Relaxed structures from a DFT study of these cases, among others:
- the reaction Al(C2H5)2* + F* + C2H6(g) → Al(C2H5)3* + HF(g) at a top Al atom (originally bonded to 4 F and 2 O) on amorphous AlOF
- the reaction Al(C2H5)3* → Al vacancy + Al(C2H5)3(g) at a top Al atom (originally bonded to 4 F and 2 O) on amorphous AlOF
- the reaction Al* + 3 F* → Al vacancy + AlF3(g) at a top Al atom (originally bonded to 4 F and 2 O) on amorphous AlOF
- the reaction Al* + 3 F* + 3 C2H6(g) → Al vacancy + Al(C2H5)3(g) + 3 HF(g) at a top Al atom (originally bonded to 4 F and 2 O) on amorphous AlOF
- the vacancy left by removing a top Al atom (originally bonded to 4 F and 2 O) and 3 F on amorphous AlOF
- gaseous Al(C2H5)3
- the reaction Al(C2H5)2* + F* + Zn(C2H5)2(g) → Al(C2H5)3* + ZnF(C2H5)(g) at a top Al atom (originally bonded to 4 F and 2 O) on amorphous AlOF
- the reaction Al* + 3 F* + 3 Zn(C2H5)2(g) → Al vacancy + Al(C2H5)3(g) + 3 ZnF(C2H5)(g) at a top Al atom (originally bonded to 4 F and 2 O) on amorphous AlOF

They can include metastable forms and reference structures, such as a clean host or a free molecule. Learned potentials proposed many of the starting structures, and made any amorphous part.

A slab (Al36C6F33H15O36), relaxed in r2SCAN+rVV10 with the first 50 atoms held:
126
Lattice="11.8 0 0 0 11.8 0 0 0 30" pbc="T T F"
F 10.697 7.894 6
F 9.956 0.698 6.312
F 0.081 10.541 6.388
F 7.578 2.884 6.626
F 10.168 3.12 6.922
Al 11.182 9.065 7.038
F 0.736 4.896 7.112
F 4.406 11.67 7.09
F 0.494 1.266 7.216
F 5.581 4.692 7.21
Al 8.903 1.732 7.39
Al 10.992 11.716 7.613
F 3.149 5.864 7.743
O 7.801 0.434 7.751
O 10.007 10.14 7.834
Al 11.315 3.894 7.93
F 7.989 8.231 7.868
F 2.638 10.022 7.952
Al 6.657 3.512 8.078
O 0.449 8.503 8.326
O 5.63 2.116 8.474
Al 1.987 4.706 8.517
Al 3.735 11.307 8.586
O 10.121 1.186 8.706
Al 4.669 5.369 8.722
Al 6.506 0.613 8.793
F 8.25 3.054 8.789
O 0.904 3.211 8.783
F 10.396 4.955 8.819
Al 1.187 1.349 8.881
O 0.516 11.398 8.9
O 2.969 1.115 9.017
O 3.532 3.892 8.958
O 5.281 7.063 9.12
Al 8.951 9.459 9.069
Al 6.886 7.761 9.151
Al 1.305 9.852 9.228
F 1.041 6.029 9.378
O 5.343 11.234 9.398
Al 4.187 2.355 9.492
O 6.14 4.533 9.494
Al 11.675 7.544 9.806
O 9.956 8.141 9.762
O 7.263 9.385 9.835
O 7.86 6.577 10.014
F 2.766 10.49 10.148
Al 9.255 0.782 10.188
F 3.42 5.972 10.242
F 9.342 10.8 10.253
O 7.462 0.971 10.381
F 0.812 1.429 10.614
O 0.819 8.846 10.719
Al 4.539 7.2 10.802
Al 5.936 10.307 10.798
Al 7.072 5.233 11.034
O 4.92 1.981 11.053
Al 9.267 7.035 11.092
O 4.897 8.892 11.098
O 11.021 6.385 11.209
Al 6.676 2.18 11.453
F 2.474 3.354 11.52
O 10.078 1.154 11.624
O 7.414 3.659 11.667
O 5.585 6.102 11.722
F 0.01 3.474 11.787
O 4.768 11.12 12.071
F 2.679 1.009 12.167
Al 1.172 2.132 12.153
F 7.198 10.508 12.181
Al 11.648 5.171 12.344
O 8.242 6.068 12.34
O 9.197 8.294 12.393
Al 0.74 9.316 12.396
Al 3.932 9.572 12.521
Al 4.531 1.046 12.591
O 3.598 7.627 12.667
Al 10.681 0.177 12.862
O 1.544 5.362 12.854
O 2.227 10.149 12.897
O 11.09 10.183 12.937
O 6.377 1.256 12.989
Al 2.921 4.089 13.113
O 0.513 0.789 13.19
F 0.861 7.814 13.246
F 4.165 2.81 13.339
Al 5.028 6.514 13.319
Al 9.382 9.695 13.383
H 10.075 2.65 13.522
H 9.525 5.014 13.482
Al 8.062 7.355 13.541
Al 7.346 11.731 13.482
O 9.09 11.476 13.643
F 1.728 2.928 13.749
Al 2.356 6.717 13.663
Al 1.969 11.675 13.837
C 10.491 4.712 13.919
O 3.799 5.41 13.864
H 7.196 3.946 14.088
O 6.309 7.412 14.062
F 4.794 9.443 14.098
F 3.637 0.432 14.168
C 10.509 3.231 14.34
O 8.121 9.038 14.428
H 11.509 2.879 14.569
H 10.897 5.403 14.674
F 6.556 10.974 14.808
Al 6.395 9.067 14.93
F 8.794 6.646 15.013
H 9.918 2.98 15.238
C 7.322 4.033 15.176
F 2.261 7.167 15.253
F 1.414 11.244 15.334
H 7.88 1.94 15.497
H 6.522 4.703 15.526
H 6.143 2.232 15.617
Al 9.009 4.949 15.558
C 7.124 2.661 15.836
F 6.057 8.876 16.524
H 0.256 4.598 16.552
H 11.66 6.306 16.699
H 7.222 2.71 16.923
C 10.005 4.961 17.235
C 11.495 5.323 17.151
H 9.89 3.995 17.739
H 9.496 5.678 17.893
H 0.171 5.349 18.133

A slab (Al36C6F33H15O36), relaxed in r2SCAN+rVV10 with the first 50 atoms held:
126
Lattice="11.8 0 0 0 11.8 0 0 0 30" pbc="T T F"
F 10.697 7.894 6
F 9.956 0.698 6.312
F 0.081 10.541 6.388
F 7.578 2.884 6.626
F 10.168 3.12 6.922
Al 11.182 9.065 7.038
F 0.736 4.896 7.112
F 4.406 11.67 7.09
F 0.494 1.266 7.216
F 5.581 4.692 7.21
Al 8.903 1.732 7.39
Al 10.992 11.716 7.613
F 3.149 5.864 7.743
O 7.801 0.434 7.751
O 10.007 10.14 7.834
Al 11.315 3.894 7.93
F 7.989 8.231 7.868
F 2.638 10.022 7.952
Al 6.657 3.512 8.078
O 0.449 8.503 8.326
O 5.63 2.116 8.474
Al 1.987 4.706 8.517
Al 3.735 11.307 8.586
O 10.121 1.186 8.706
Al 4.669 5.369 8.722
Al 6.506 0.613 8.793
F 8.25 3.054 8.789
O 0.904 3.211 8.783
F 10.396 4.955 8.819
Al 1.187 1.349 8.881
O 0.516 11.398 8.9
O 2.969 1.115 9.017
O 3.532 3.892 8.958
O 5.281 7.063 9.12
Al 8.951 9.459 9.069
Al 6.886 7.761 9.151
Al 1.305 9.852 9.228
F 1.041 6.029 9.378
O 5.343 11.234 9.398
Al 4.187 2.355 9.492
O 6.14 4.533 9.494
Al 11.675 7.544 9.806
O 9.956 8.141 9.762
O 7.263 9.385 9.835
O 7.86 6.577 10.014
F 2.766 10.49 10.148
Al 9.255 0.782 10.188
F 3.42 5.972 10.242
F 9.342 10.8 10.253
O 7.462 0.971 10.381
F 0.812 1.429 10.614
O 0.819 8.846 10.719
Al 4.538 7.2 10.803
Al 5.936 10.307 10.798
Al 7.072 5.232 11.034
O 4.92 1.981 11.053
Al 9.267 7.034 11.092
O 4.897 8.893 11.098
O 11.021 6.384 11.208
Al 6.676 2.18 11.454
F 2.475 3.353 11.519
O 10.077 1.154 11.625
O 7.414 3.659 11.668
O 5.585 6.101 11.722
F 0.011 3.472 11.788
O 4.767 11.12 12.07
F 2.679 1.009 12.165
Al 1.174 2.131 12.153
F 7.199 10.508 12.182
Al 11.649 5.171 12.342
O 8.243 6.067 12.34
O 9.196 8.294 12.393
Al 0.739 9.316 12.395
Al 3.932 9.572 12.52
Al 4.531 1.046 12.59
O 3.598 7.626 12.664
Al 10.681 0.176 12.862
O 1.546 5.362 12.85
O 2.226 10.148 12.897
O 11.09 10.183 12.937
O 6.376 1.255 12.989
Al 2.922 4.089 13.112
O 0.513 0.788 13.191
F 0.861 7.813 13.245
F 4.165 2.81 13.339
Al 5.028 6.513 13.319
Al 9.381 9.694 13.383
H 10.063 2.65 13.545
H 9.528 5.011 13.486
Al 8.062 7.354 13.541
Al 7.346 11.731 13.483
O 9.09 11.475 13.644
F 1.729 2.928 13.748
Al 2.357 6.716 13.661
Al 1.968 11.673 13.839
C 10.496 4.713 13.921
O 3.799 5.41 13.864
H 7.192 3.962 14.101
O 6.309 7.412 14.062
F 4.793 9.442 14.098
F 3.636 0.432 14.168
C 10.517 3.235 14.349
O 8.121 9.036 14.43
H 11.521 2.878 14.558
H 10.901 5.408 14.672
F 6.555 10.973 14.808
Al 6.395 9.066 14.93
F 8.795 6.646 15.011
C 7.334 4.029 15.189
H 9.948 2.992 15.263
F 2.263 7.17 15.25
F 1.414 11.242 15.335
H 7.907 1.933 15.448
H 6.173 2.213 15.619
H 6.534 4.685 15.564
Al 9.018 4.953 15.563
C 7.157 2.642 15.823
H 0.254 4.558 16.542
F 6.056 8.877 16.524
H 11.709 6.277 16.692
H 7.283 2.667 16.908
C 11.518 5.299 17.144
C 10.018 4.983 17.237
H 9.876 4.033 17.766
H 9.532 5.732 17.877
H 0.199 5.313 18.124

A slab (Al36C6F33H15O36), relaxed in r2SCAN+rVV10 with the first 50 atoms held:
126
Lattice="11.8 0 0 0 11.8 0 0 0 30" pbc="T T F"
F 10.697 7.894 6
F 9.956 0.698 6.312
F 0.081 10.541 6.388
F 7.578 2.884 6.626
F 10.168 3.12 6.922
Al 11.182 9.065 7.038
F 0.736 4.896 7.112
F 4.406 11.67 7.09
F 0.494 1.266 7.216
F 5.581 4.692 7.21
Al 8.903 1.732 7.39
Al 10.992 11.716 7.613
F 3.149 5.864 7.743
O 7.801 0.434 7.751
O 10.007 10.14 7.834
Al 11.315 3.894 7.93
F 7.989 8.231 7.868
F 2.638 10.022 7.952
Al 6.657 3.512 8.078
O 0.449 8.503 8.326
O 5.63 2.116 8.474
Al 1.987 4.706 8.517
Al 3.735 11.307 8.586
O 10.121 1.186 8.706
Al 4.669 5.369 8.722
Al 6.506 0.613 8.793
F 8.25 3.054 8.789
O 0.904 3.211 8.783
F 10.396 4.955 8.819
Al 1.187 1.349 8.881
O 0.516 11.398 8.9
O 2.969 1.115 9.017
O 3.532 3.892 8.958
O 5.281 7.063 9.12
Al 8.951 9.459 9.069
Al 6.886 7.761 9.151
Al 1.305 9.852 9.228
F 1.041 6.029 9.378
O 5.343 11.234 9.398
Al 4.187 2.355 9.492
O 6.14 4.533 9.494
Al 11.675 7.544 9.806
O 9.956 8.141 9.762
O 7.263 9.385 9.835
O 7.86 6.577 10.014
F 2.766 10.49 10.148
Al 9.255 0.782 10.188
F 3.42 5.972 10.242
F 9.342 10.8 10.253
O 7.462 0.971 10.381
F 0.782 1.451 10.612
O 0.821 8.845 10.72
Al 4.542 7.198 10.803
Al 5.932 10.301 10.794
O 4.922 1.965 11.047
Al 7.08 5.227 11.031
Al 9.269 7.028 11.093
O 4.893 8.891 11.097
O 11.027 6.389 11.211
Al 6.676 2.174 11.459
F 2.444 3.344 11.485
O 10.063 1.154 11.634
O 7.4 3.657 11.676
O 5.588 6.093 11.714
F 11.759 3.484 11.892
O 4.77 11.116 12.069
F 2.659 0.996 12.161
Al 1.152 2.139 12.155
F 7.195 10.486 12.18
O 8.269 6.044 12.335
Al 11.666 5.216 12.374
O 9.192 8.283 12.398
Al 0.748 9.312 12.397
Al 3.938 9.567 12.532
Al 4.528 1.038 12.583
O 3.607 7.626 12.672
O 1.579 5.367 12.811
Al 10.671 0.165 12.857
O 2.228 10.152 12.899
O 11.096 10.173 12.943
O 6.378 1.25 12.999
Al 2.936 4.09 13.066
O 0.491 0.801 13.199
F 0.874 7.808 13.249
F 4.174 2.812 13.287
Al 5.038 6.498 13.314
Al 9.393 9.672 13.403
Al 8.054 7.326 13.534
Al 7.351 11.717 13.461
O 9.089 11.455 13.644
F 1.773 2.913 13.724
H 9.653 4.791 13.676
Al 2.375 6.708 13.656
Al 1.968 11.689 13.824
O 3.803 5.399 13.853
H 6.612 4.466 14.028
O 6.296 7.46 14.002
C 10.666 4.932 14.089
F 4.783 9.464 14.116
F 3.641 0.447 14.158
H 11.244 2.843 14.343
O 8.156 8.999 14.465
H 10.799 5.909 14.576
F 6.583 10.956 14.799
H 8.249 2.873 14.853
C 11.206 3.758 14.929
Al 6.409 9.065 14.922
F 8.563 6.532 15.045
H 5.75 3.372 15.089
C 6.52 4.143 15.074
H 0.402 3.974 15.307
F 2.256 7.124 15.255
F 1.429 11.27 15.33
C 7.883 3.629 15.561
H 6.156 4.977 15.682
H 10.622 3.476 15.823
Al 9.213 5.048 15.783
H 7.756 3.106 16.517
F 6.059 8.856 16.512
H 0.219 6.403 16.562
H 10.747 7.62 16.557
C 11.162 6.78 17.125
C 10.105 5.697 17.386
H 10.543 4.882 17.971
H 9.316 6.112 18.027
H 11.563 7.198 18.051

A slab (Al36C6F33H15O36), relaxed in r2SCAN+rVV10 with the first 50 atoms held:
126
Lattice="11.8 0 0 0 11.8 0 0 0 30" pbc="T T F"
F 10.697 7.894 6
F 9.956 0.698 6.312
F 0.081 10.541 6.388
F 7.578 2.884 6.626
F 10.168 3.12 6.922
Al 11.182 9.065 7.038
F 0.736 4.896 7.112
F 4.406 11.67 7.09
F 0.494 1.266 7.216
F 5.581 4.692 7.21
Al 8.903 1.732 7.39
Al 10.992 11.716 7.613
F 3.149 5.864 7.743
O 7.801 0.434 7.751
O 10.007 10.14 7.834
Al 11.315 3.894 7.93
F 7.989 8.231 7.868
F 2.638 10.022 7.952
Al 6.657 3.512 8.078
O 0.449 8.503 8.326
O 5.63 2.116 8.474
Al 1.987 4.706 8.517
Al 3.735 11.307 8.586
O 10.121 1.186 8.706
Al 4.669 5.369 8.722
Al 6.506 0.613 8.793
F 8.25 3.054 8.789
O 0.904 3.211 8.783
F 10.396 4.955 8.819
Al 1.187 1.349 8.881
O 0.516 11.398 8.9
O 2.969 1.115 9.017
O 3.532 3.892 8.958
O 5.281 7.063 9.12
Al 8.951 9.459 9.069
Al 6.886 7.761 9.151
Al 1.305 9.852 9.228
F 1.041 6.029 9.378
O 5.343 11.234 9.398
Al 4.187 2.355 9.492
O 6.14 4.533 9.494
Al 11.675 7.544 9.806
O 9.956 8.141 9.762
O 7.263 9.385 9.835
O 7.86 6.577 10.014
F 2.766 10.49 10.148
Al 9.255 0.782 10.188
F 3.42 5.972 10.242
F 9.342 10.8 10.253
O 7.462 0.971 10.381
F 0.783 1.451 10.613
O 0.821 8.845 10.719
Al 4.542 7.198 10.801
Al 5.932 10.301 10.794
O 4.922 1.964 11.046
Al 7.08 5.227 11.032
Al 9.27 7.027 11.092
O 4.891 8.891 11.097
O 11.027 6.389 11.21
Al 6.676 2.174 11.459
F 2.444 3.342 11.484
O 10.063 1.154 11.633
O 7.399 3.656 11.676
O 5.588 6.094 11.714
F 11.757 3.484 11.896
O 4.77 11.116 12.07
F 2.658 0.995 12.164
Al 1.15 2.14 12.156
F 7.195 10.487 12.181
O 8.268 6.044 12.334
Al 11.666 5.218 12.375
O 9.194 8.282 12.398
Al 0.748 9.312 12.397
Al 3.937 9.569 12.533
Al 4.529 1.038 12.584
O 3.606 7.627 12.675
O 1.581 5.366 12.807
Al 10.671 0.165 12.857
O 2.228 10.153 12.899
O 11.097 10.174 12.941
O 6.378 1.25 12.999
Al 2.937 4.089 13.065
O 0.49 0.803 13.201
F 0.876 7.809 13.248
F 4.175 2.813 13.287
Al 5.036 6.499 13.313
Al 9.393 9.671 13.401
Al 8.052 7.327 13.531
Al 7.352 11.718 13.463
O 9.09 11.453 13.641
F 1.773 2.914 13.724
H 9.66 4.791 13.688
Al 2.373 6.706 13.656
Al 1.968 11.691 13.824
O 3.804 5.398 13.853
H 6.618 4.469 14.045
O 6.294 7.46 14.002
C 10.673 4.944 14.096
F 4.782 9.466 14.117
F 3.642 0.447 14.16
H 11.254 2.859 14.373
O 8.153 9.001 14.46
H 10.799 5.928 14.572
F 6.582 10.957 14.8
H 8.268 2.885 14.862
C 11.223 3.783 14.946
Al 6.408 9.065 14.921
F 8.556 6.535 15.044
H 5.766 3.368 15.109
C 6.532 4.144 15.091
H 0.423 4.004 15.31
F 2.244 7.107 15.258
F 1.427 11.269 15.328
C 7.899 3.636 15.574
H 6.165 4.976 15.7
Al 9.219 5.064 15.794
H 10.651 3.515 15.852
H 7.778 3.107 16.527
H 0.183 6.53 16.541
H 10.659 7.692 16.535
F 6.061 8.854 16.512
C 11.115 6.876 17.107
C 10.107 5.751 17.385
H 10.584 4.958 17.97
H 9.308 6.137 18.033
H 11.504 7.321 18.025

A slab (Al36C6F33H15O36), relaxed in r2SCAN+rVV10 with the first 50 atoms held:
126
Lattice="11.8 0 0 0 11.8 0 0 0 30" pbc="T T F"
F 10.697 7.894 6
F 9.956 0.698 6.312
F 0.081 10.541 6.388
F 7.578 2.884 6.626
F 10.168 3.12 6.922
Al 11.182 9.065 7.038
F 0.736 4.896 7.112
F 4.406 11.67 7.09
F 0.494 1.266 7.216
F 5.581 4.692 7.21
Al 8.903 1.732 7.39
Al 10.992 11.716 7.613
F 3.149 5.864 7.743
O 7.801 0.434 7.751
O 10.007 10.14 7.834
Al 11.315 3.894 7.93
F 7.989 8.231 7.868
F 2.638 10.022 7.952
Al 6.657 3.512 8.078
O 0.449 8.503 8.326
O 5.63 2.116 8.474
Al 1.987 4.706 8.517
Al 3.735 11.307 8.586
O 10.121 1.186 8.706
Al 4.669 5.369 8.722
Al 6.506 0.613 8.793
F 8.25 3.054 8.789
O 0.904 3.211 8.783
F 10.396 4.955 8.819
Al 1.187 1.349 8.881
O 0.516 11.398 8.9
O 2.969 1.115 9.017
O 3.532 3.892 8.958
O 5.281 7.063 9.12
Al 8.951 9.459 9.069
Al 6.886 7.761 9.151
Al 1.305 9.852 9.228
F 1.041 6.029 9.378
O 5.343 11.234 9.398
Al 4.187 2.355 9.492
O 6.14 4.533 9.494
Al 11.675 7.544 9.806
O 9.956 8.141 9.762
O 7.263 9.385 9.835
O 7.86 6.577 10.014
F 2.766 10.49 10.148
Al 9.255 0.782 10.188
F 3.42 5.972 10.242
F 9.342 10.8 10.253
O 7.462 0.971 10.381
F 0.788 1.539 10.657
O 0.756 8.871 10.677
Al 6.986 5.17 10.895
Al 9.341 6.962 10.946
Al 4.473 7.211 10.912
Al 5.94 10.252 10.876
O 4.798 8.931 10.953
O 4.856 1.952 11.052
O 11.097 6.479 11.169
Al 6.619 2.116 11.502
O 10.196 1.186 11.65
O 7.182 3.666 11.725
O 5.736 6.207 11.74
F 8.862 5.401 11.823
F 11.386 3.814 11.911
O 4.576 11.153 11.962
Al 0.056 2.096 12.188
O 3.229 7.722 12.217
Al 3.585 9.586 12.185
Al 0.453 9.157 12.365
O 6.979 9.825 12.409
Al 4.528 1.017 12.573
F 1.727 2.744 12.592
Al 11.693 5.559 12.577
O 8.942 7.74 12.554
O 10.65 9.926 12.675
O 1.9 10.111 12.809
Al 10.425 11.697 12.882
O 6.304 1.165 13.002
O 1.591 5.305 13.046
Al 8.74 9.487 12.985
O 0.265 0.543 13.155
F 0.525 7.652 13.178
F 4.105 2.748 13.265
Al 5.68 5.944 13.498
Al 8.804 6.15 13.501
Al 2.682 6.669 13.514
O 8.811 11.336 13.506
Al 2.797 3.955 13.607
F 3.12 0.599 13.667
O 4.003 5.386 13.721
O 10.45 5.653 13.838
F 4.424 9.584 13.842
H 10.063 2.787 13.942
Al 6.174 9.353 13.922
Al 1.643 11.501 13.87
O 7.276 5.65 14.001
Al 7.391 0.403 14.143
F 5.704 7.659 14.119
H 0.075 2.918 14.194
F 7.878 8.993 14.536
C 10.883 2.86 14.676
F 6.346 10.914 14.808
F 2.593 7.524 14.924
F 2.303 3.425 15.096
H 10.802 0.719 15.347
F 7.818 1.395 15.376
F 1.376 11.112 15.436
Al 10.655 4.713 15.492
C 10.861 1.751 15.726
H 11.574 7.629 15.75
H 1.287 5.574 15.917
H 8.16 4.219 16.056
H 11.767 1.786 16.333
H 10.001 1.871 16.385
C 0.324 5.62 16.432
H 8.473 5.893 16.398
C 8.926 4.892 16.452
C 11.751 7.09 16.689
H 0.736 7.642 17.212
H 10.837 7.176 17.285
H 0.511 5.121 17.391
C 9.173 4.566 17.939
H 9.595 3.565 18.071
H 9.879 5.264 18.396
H 8.252 4.601 18.529

A slab (Al36C6F33H15O36), relaxed in r2SCAN+rVV10 with the first 50 atoms held:
126
Lattice="11.8 0 0 0 11.8 0 0 0 30" pbc="T T F"
F 10.697 7.894 6
F 9.956 0.698 6.312
F 0.081 10.541 6.388
F 7.578 2.884 6.626
F 10.168 3.12 6.922
Al 11.182 9.065 7.038
F 0.736 4.896 7.112
F 4.406 11.67 7.09
F 0.494 1.266 7.216
F 5.581 4.692 7.21
Al 8.903 1.732 7.39
Al 10.992 11.716 7.613
F 3.149 5.864 7.743
O 7.801 0.434 7.751
O 10.007 10.14 7.834
Al 11.315 3.894 7.93
F 7.989 8.231 7.868
F 2.638 10.022 7.952
Al 6.657 3.512 8.078
O 0.449 8.503 8.326
O 5.63 2.116 8.474
Al 1.987 4.706 8.517
Al 3.735 11.307 8.586
O 10.121 1.186 8.706
Al 4.669 5.369 8.722
Al 6.506 0.613 8.793
F 8.25 3.054 8.789
O 0.904 3.211 8.783
F 10.396 4.955 8.819
Al 1.187 1.349 8.881
O 0.516 11.398 8.9
O 2.969 1.115 9.017
O 3.532 3.892 8.958
O 5.281 7.063 9.12
Al 8.951 9.459 9.069
Al 6.886 7.761 9.151
Al 1.305 9.852 9.228
F 1.041 6.029 9.378
O 5.343 11.234 9.398
Al 4.187 2.355 9.492
O 6.14 4.533 9.494
Al 11.675 7.544 9.806
O 9.956 8.141 9.762
O 7.263 9.385 9.835
O 7.86 6.577 10.014
F 2.766 10.49 10.148
Al 9.255 0.782 10.188
F 3.42 5.972 10.242
F 9.342 10.8 10.253
O 7.462 0.971 10.381
F 0.702 1.512 10.578
O 0.753 8.874 10.691
Al 5.994 10.224 10.8
Al 7.02 5.235 10.86
Al 4.497 7.193 10.916
Al 9.327 6.93 11.017
O 4.808 8.93 10.981
O 4.806 1.828 11.056
O 11.07 6.446 11.157
Al 6.491 2.124 11.54
O 10.16 1.181 11.664
F 8.651 5.267 11.711
O 5.764 6.224 11.723
F 11.238 3.722 12.044
O 6.575 3.831 12.015
Al 0.031 2.078 12.064
F 2.649 0.619 12.174
O 3.24 7.613 12.211
O 7.166 10.153 12.197
Al 3.612 9.399 12.314
F 1.641 2.832 12.444
Al 0.474 9.167 12.399
O 4.804 10.933 12.374
O 8.86 7.775 12.588
Al 4.362 0.92 12.679
Al 11.596 5.585 12.651
O 10.658 9.968 12.672
O 1.984 10.035 12.847
Al 10.467 11.722 12.947
O 6.304 1.224 13.031
O 1.524 5.284 13.049
Al 8.715 9.552 12.967
Al 5.746 5.103 13.107
O 0.243 0.703 13.208
F 0.439 7.663 13.199
F 3.952 2.577 13.339
O 4.005 5.105 13.526
Al 2.765 6.494 13.467
Al 2.636 3.846 13.555
Al 6.048 10.086 13.568
O 10.3 5.621 13.738
O 8.88 11.406 13.66
Al 1.836 11.647 13.703
F 4.726 9.011 13.843
Al 8.805 6.416 13.906
O 7.093 5.703 14.107
Al 7.532 0.666 14.158
F 3.516 0.294 14.263
F 7.468 9.162 14.32
F 6.364 11.286 14.828
F 2.645 7.248 14.926
F 2.085 3.371 15.04
F 8.106 1.833 15.152
F 1.211 11.137 15.163
H 9.449 8.079 15.282
H 4.997 7.553 15.621
C 8.994 7.219 15.809
Al 7.089 6.072 15.93
H 10.869 6.146 16.061
H 8.297 7.793 16.445
C 5.595 7.22 16.472
H 6.686 3.733 16.686
H 8.396 3.994 16.742
C 10.103 6.604 16.683
H 6.562 9.157 16.836
C 7.443 4.471 16.992
H 4.909 6.565 17.028
H 9.709 5.829 17.338
H 10.574 7.365 17.307
C 5.927 8.433 17.356
H 5.029 8.969 17.675
H 6.464 8.143 18.263
C 7.327 4.692 18.508
H 6.358 5.118 18.778
H 8.089 5.383 18.879
H 7.439 3.763 19.073

A slab (Al36C6F33H15O36), relaxed in r2SCAN+rVV10 with the first 50 atoms held:
126
Lattice="11.8 0 0 0 11.8 0 0 0 30" pbc="T T F"
F 10.697 7.894 6
F 9.956 0.698 6.312
F 0.081 10.541 6.388
F 7.578 2.884 6.626
F 10.168 3.12 6.922
Al 11.182 9.065 7.038
F 0.736 4.896 7.112
F 4.406 11.67 7.09
F 0.494 1.266 7.216
F 5.581 4.692 7.21
Al 8.903 1.732 7.39
Al 10.992 11.716 7.613
F 3.149 5.864 7.743
O 7.801 0.434 7.751
O 10.007 10.14 7.834
Al 11.315 3.894 7.93
F 7.989 8.231 7.868
F 2.638 10.022 7.952
Al 6.657 3.512 8.078
O 0.449 8.503 8.326
O 5.63 2.116 8.474
Al 1.987 4.706 8.517
Al 3.735 11.307 8.586
O 10.121 1.186 8.706
Al 4.669 5.369 8.722
Al 6.506 0.613 8.793
F 8.25 3.054 8.789
O 0.904 3.211 8.783
F 10.396 4.955 8.819
Al 1.187 1.349 8.881
O 0.516 11.398 8.9
O 2.969 1.115 9.017
O 3.532 3.892 8.958
O 5.281 7.063 9.12
Al 8.951 9.459 9.069
Al 6.886 7.761 9.151
Al 1.305 9.852 9.228
F 1.041 6.029 9.378
O 5.343 11.234 9.398
Al 4.187 2.355 9.492
O 6.14 4.533 9.494
Al 11.675 7.544 9.806
O 9.956 8.141 9.762
O 7.263 9.385 9.835
O 7.86 6.577 10.014
F 2.766 10.49 10.148
Al 9.255 0.782 10.188
F 3.42 5.972 10.242
F 9.342 10.8 10.253
O 7.462 0.971 10.381
F 0.792 1.526 10.595
O 0.718 8.916 10.695
Al 6.986 5.17 10.912
Al 4.46 7.215 10.884
Al 6.019 10.256 10.876
Al 9.251 7.103 11.031
O 4.928 8.882 11.001
O 4.859 2.078 11.13
O 10.961 6.453 11.173
Al 6.655 2.159 11.514
O 10.244 1.322 11.577
O 7.429 3.641 11.588
O 5.621 6.085 11.688
O 4.704 11.072 11.932
Al 0.061 2.266 11.965
F 1.654 3.351 12.052
O 3.108 7.84 12.101
F 2.718 1.096 12.236
F 11.089 3.849 12.237
Al 3.668 9.609 12.169
F 8.321 5.848 12.291
Al 0.577 9.481 12.349
O 7.156 10.032 12.367
Al 4.524 0.88 12.511
O 9.071 8.109 12.497
Al 11.345 5.626 12.651
O 10.809 10.278 12.678
O 2.048 10.381 12.763
Al 8.923 9.836 12.908
Al 10.539 0.217 12.967
O 6.274 1.234 13.01
O 0.316 1.031 13.222
O 1.206 5.583 13.232
Al 2.459 4.339 13.338
F 0.691 8.027 13.273
Al 5.451 6.021 13.441
O 3.679 5.608 13.503
Al 2.362 7.002 13.462
O 8.904 11.626 13.513
Al 1.975 0.186 13.665
F 4.647 9.271 13.734
Al 8.456 6.92 13.819
O 6.54 7.449 13.783
Al 6.415 9.223 13.786
O 10.243 6.059 13.907
F 3.768 0.491 14.125
Al 7.335 0.426 14.157
F 6.261 4.78 14.192
F 2.601 3.08 14.401
F 8.242 9.222 14.502
H 9.681 3.126 14.746
F 6.41 10.808 14.731
H 11.429 3.144 14.978
F 2.627 7.627 14.974
F 1.45 11.567 15.185
C 10.472 3.435 15.447
F 7.676 1.337 15.484
Al 10.499 5.398 15.555
H 11.564 8.328 15.648
H 8.425 5.316 15.802
C 8.371 6.429 15.765
H 6.272 6.343 16.323
H 9.26 6.867 16.261
H 0.94 6.148 16.374
H 10.428 1.59 16.644
C 11.722 6.409 16.695
C 7.192 6.814 16.665
H 7.044 7.896 16.662
C 11.575 7.938 16.67
C 10.333 2.671 16.771
H 9.355 2.85 17.222
H 10.648 8.264 17.152
H 0.597 8.44 17.183
H 11.095 2.979 17.49
H 11.663 6.046 17.728
H 7.348 6.512 17.703
